Relaxed structures from a DFT study of the gas-phase oxidative addition Ru(cymene) + H2O → RuH(cymene)(OH); cymene: p-cymene

They can include metastable forms and fragments. Learned potentials proposed many of the starting structures.

A free molecule (10 C, 16 H, 1 O and 1 Ru atoms, singlet), relaxed in ωB97X-D3(BJ):
28
pbc="F F F"
Ru 0.21 1.419 0.645
C 2.871 2.163 -1.213
H 3.509 1.744 -2.009
H 3.512 2.453 -0.369
H 2.387 3.071 -1.601
C 1.841 1.155 -0.782
C 0.561 1.098 -1.411
H 0.333 1.817 -2.202
C -0.418 0.101 -1.073
H -1.375 0.101 -1.595
C -0.225 -0.713 0.045
C -1.286 -1.654 0.58
H -1.127 -1.7 1.671
C -1.072 -3.062 0.008
H -1.792 -3.773 0.444
H -1.212 -3.061 -1.085
H -0.056 -3.434 0.217
C -2.709 -1.145 0.344
H -2.816 -0.11 0.705
H -2.979 -1.177 -0.724
H -3.431 -1.782 0.879
C 1 -0.535 0.788
H 1.135 -1.084 1.722
C 2.052 0.305 0.327
H 2.96 0.404 0.922
H 0.941 2.625 1.447
O -1.466 2.004 1.375
H -1.348 2.771 1.946

The reactants' complex (10 C, 16 H, 1 O and 1 Ru atoms, triplet), relaxed in ωB97X-D3(BJ):
28
pbc="F F F"
Ru -1.05 1.175 0.383
C -0.698 2.932 -2.451
H -1.775 2.973 -2.673
H -0.42 3.865 -1.939
H -0.154 2.897 -3.411
C -0.368 1.731 -1.602
C -1.12 0.52 -1.719
H -1.963 0.473 -2.414
C -0.77 -0.627 -0.95
H -1.36 -1.542 -1.049
C 0.315 -0.594 -0.029
C 0.667 -1.83 0.782
H -0.195 -2.516 0.701
C 0.878 -1.526 2.269
H 1.036 -2.457 2.838
H 1.763 -0.89 2.428
H 0.01 -0.997 2.693
C 1.888 -2.54 0.181
H 1.718 -2.789 -0.878
H 2.114 -3.472 0.724
H 2.777 -1.891 0.233
C 1.068 0.611 0.09
H 1.909 0.666 0.785
C 0.735 1.757 -0.693
H 1.322 2.672 -0.587
O -2.415 0.597 2.156
H -3.229 1.115 2.156
H -2.685 -0.312 1.978
